Relaxed structures: In(101) on ZrO2(111) (baddeleyite structure)

The metal film is strained to fit the substrate, and the learned potential PET-MAD placed it. DFT then relaxed the substrate's upper half and the film's two nearest planes, with the rest of the film rigid.

The strained film alone (64 In atoms), relaxed in r2SCAN+rVV10:
64
Lattice="-10.4719 6.7435 0 -11.5124 -6.7435 0 0 0 29.5797" pbc="T T F"
In -11.635 3.768 15.616
In -8.816 5.325 15.623
In -13.529 -2.077 15.708
In -16.158 -0.409 15.725
In -0.95 0.276 15.715
In -3.533 2.003 15.663
In -14.361 2.097 15.734
In -6.157 3.696 15.661
In -10.938 -3.811 15.751
In -6.518 -2.969 15.773
In -9.113 -1.266 15.787
In -3.774 -1.276 15.784
In -11.713 0.451 15.805
In -18.806 1.224 15.757
In -8.984 2.126 15.767
In -6.357 0.454 15.851
In -12.822 -4.41 18.401
In -15.41 -2.684 18.385
In -18.038 -1.017 18.396
In -20.683 0.625 18.42
In -9.555 4.081 18.437
In -9.984 -2.697 18.542
In -4.582 -2.649 18.491
In -12.594 -0.999 18.534
In -7.202 -0.965 18.506
In -15.199 0.712 18.526
In -9.799 0.724 18.506
In -4.289 0.745 18.504
In -17.837 2.372 18.53
In -6.909 2.444 18.494
In -12.404 2.453 18.45
In -12.171 5.741 18.479
In -11.137 -4.467 21.209
In -13.755 -2.781 21.209
In -8.259 -2.781 21.209
In -16.373 -1.095 21.209
In -10.877 -1.095 21.209
In -5.381 -1.095 21.209
In -18.991 0.591 21.209
In -13.495 0.591 21.209
In -7.999 0.591 21.209
In -2.503 0.591 21.209
In -16.113 2.276 21.209
In -10.617 2.276 21.209
In -5.121 2.276 21.209
In -13.235 3.962 21.209
In -7.738 3.962 21.209
In -10.356 5.648 21.209
In -12.081 -5.989 23.908
In -14.699 -4.303 23.908
In -9.203 -4.303 23.908
In -17.317 -2.617 23.908
In -11.821 -2.617 23.908
In -6.325 -2.617 23.908
In -19.935 -0.931 23.908
In -14.439 -0.932 23.908
In -8.943 -0.932 23.908
In -3.447 -0.931 23.908
In -17.057 0.754 23.908
In -11.561 0.754 23.908
In -6.065 0.754 23.908
In -14.179 2.44 23.908
In -8.683 2.44 23.908
In -11.301 4.126 23.908

The substrate's slab alone (72 O and 36 Zr atoms), relaxed in r2SCAN+rVV10:
108
Lattice="-10.4719 6.7435 0 -11.5124 -6.7435 0 0 0 29.5797" pbc="T T F"
O -15.52 -3.177 5.5
O -8.192 -3.177 5.5
O -11.336 3.567 5.5
O -12.588 -3.841 5.769
O -17.834 -1.284 5.839
O -10.505 -1.284 5.839
O -3.177 -1.284 5.839
O -15.732 2.902 5.769
O -8.403 2.902 5.769
O -14.014 -0.474 6.024
O -6.686 -0.474 6.024
O -9.83 6.27 6.024
Zr -15.854 -1.471 6.437
Zr -8.525 -1.471 6.437
Zr -11.669 5.273 6.437
Zr -12.264 -1.862 6.503
Zr -4.935 -1.862 6.503
Zr -8.079 4.881 6.503
Zr -14.494 -4.432 6.693
Zr -17.638 2.312 6.693
Zr -10.31 2.312 6.693
Zr -11.151 -5.144 6.773
Zr -14.295 1.599 6.773
Zr -6.967 1.599 6.773
O -16.202 0.697 7.093
O -8.873 0.697 7.093
O -1.545 0.697 7.093
O -9.082 -5.169 7.156
O -12.226 1.574 7.156
O -4.898 1.574 7.156
O -14.214 -2.627 7.619
O -6.886 -2.627 7.619
O -10.03 4.117 7.619
O -11.204 -3.272 7.751
O -14.348 3.471 7.751
O -7.02 3.471 7.751
O -19.375 -0.917 8.326
O -12.047 -0.917 8.326
O -4.719 -0.917 8.326
O -16.39 -1.568 8.499
O -9.062 -1.568 8.499
O -12.206 5.175 8.499
O -11.082 -5.798 8.73
O -14.226 0.945 8.73
O -6.898 0.945 8.73
O -17.62 1.859 8.908
O -10.292 1.859 8.908
O -2.964 1.859 8.908
Zr -19.532 0.882 9.282
Zr -12.204 0.882 9.282
Zr -4.876 0.881 9.282
Zr -16.107 0.402 9.359
Zr -8.779 0.402 9.359
Zr -1.451 0.402 9.359
Zr -18.27 -2.299 9.516
Zr -10.941 -2.299 9.516
Zr -14.085 4.445 9.516
Zr -14.841 -2.782 9.652
Zr -7.513 -2.783 9.652
Zr -10.657 3.961 9.652
O -9.37 -3.768 9.977
O -12.514 2.976 9.977
O -5.186 2.976 9.977
O -12.811 -2.851 10.163
O -5.483 -2.851 10.163
O -8.627 3.893 10.163
O -17.984 -0.333 10.381
O -10.656 -0.333 10.381
O -3.328 -0.333 10.381
O -14.998 -0.973 10.563
O -7.67 -0.973 10.563
O -10.814 5.771 10.563
O -12.699 -5.371 11.14
O -15.843 1.372 11.14
O -8.515 1.372 11.14
O -20.159 0.727 11.265
O -12.831 0.727 11.265
O -5.502 0.727 11.265
O -14.806 -3.457 11.754
O -7.478 -3.457 11.754
O -10.826 -2.605 11.779
O -10.622 3.286 11.754
O -13.97 4.139 11.779
O -6.642 4.139 11.779
Zr -12.73 -3.5 12.12
Zr -15.874 3.243 12.12
Zr -8.546 3.243 12.12
Zr -9.394 -4.217 12.192
Zr -12.538 2.526 12.192
Zr -5.21 2.526 12.192
Zr -18.509 -0.433 12.443
Zr -11.18 -0.433 12.443
Zr -3.852 -0.433 12.443
Zr -14.778 -0.033 12.382
Zr -7.45 -0.033 12.382
Zr -0.121 -0.033 12.382
O -13.011 -1.43 12.862
O -5.683 -1.43 12.862
O -8.826 5.314 12.862
O -16.532 -0.622 13.049
O -9.203 -0.622 13.049
O -1.875 -0.622 13.049
O -11.301 -4.8 13.122
O -14.445 1.943 13.122
O -7.117 1.943 13.122
O -18.838 1.273 13.381
O -11.51 1.273 13.381
O -4.182 1.273 13.381

The strained film alone (64 In atoms), relaxed in r2SCAN+rVV10:
64
Lattice="-10.4719 6.7435 0 -11.5124 -6.7435 0 0 0 29.5797" pbc="T T F"
In -9.448 -5.047 15.453
In -12.066 -3.361 15.453
In -6.57 -3.361 15.453
In -14.684 -1.675 15.453
In -9.188 -1.675 15.453
In -3.692 -1.675 15.453
In -17.302 0.011 15.453
In -11.806 0.011 15.453
In -6.31 0.011 15.453
In -0.814 0.011 15.453
In -14.424 1.697 15.453
In -8.928 1.697 15.453
In -3.432 1.697 15.453
In -11.546 3.383 15.453
In -6.05 3.383 15.453
In -8.668 5.068 15.453
In -12.933 -4.753 18.183
In -15.551 -3.067 18.183
In -10.055 -3.067 18.183
In -18.169 -1.381 18.183
In -12.673 -1.381 18.183
In -7.177 -1.381 18.183
In -20.787 0.305 18.183
In -15.291 0.305 18.183
In -9.795 0.305 18.183
In -4.299 0.305 18.183
In -17.909 1.991 18.183
In -12.413 1.991 18.183
In -6.917 1.991 18.183
In -15.031 3.677 18.183
In -9.535 3.677 18.183
In -12.153 5.362 18.183
In -11.077 -4.69 20.893
In -13.695 -3.004 20.893
In -8.199 -3.004 20.893
In -16.313 -1.318 20.893
In -10.817 -1.318 20.893
In -5.32 -1.318 20.893
In -18.931 0.368 20.893
In -13.434 0.368 20.893
In -7.938 0.368 20.893
In -2.442 0.368 20.893
In -16.052 2.054 20.893
In -10.556 2.054 20.893
In -5.06 2.054 20.893
In -13.174 3.74 20.893
In -7.678 3.74 20.893
In -10.296 5.426 20.893
In -12.021 -6.212 23.592
In -14.639 -4.526 23.592
In -9.143 -4.526 23.592
In -17.257 -2.84 23.592
In -11.761 -2.84 23.592
In -6.265 -2.84 23.592
In -19.875 -1.154 23.592
In -14.379 -1.154 23.592
In -8.883 -1.154 23.592
In -3.387 -1.154 23.592
In -16.997 0.532 23.592
In -11.501 0.532 23.592
In -6.005 0.532 23.592
In -14.119 2.218 23.592
In -8.623 2.218 23.592
In -11.241 3.904 23.592
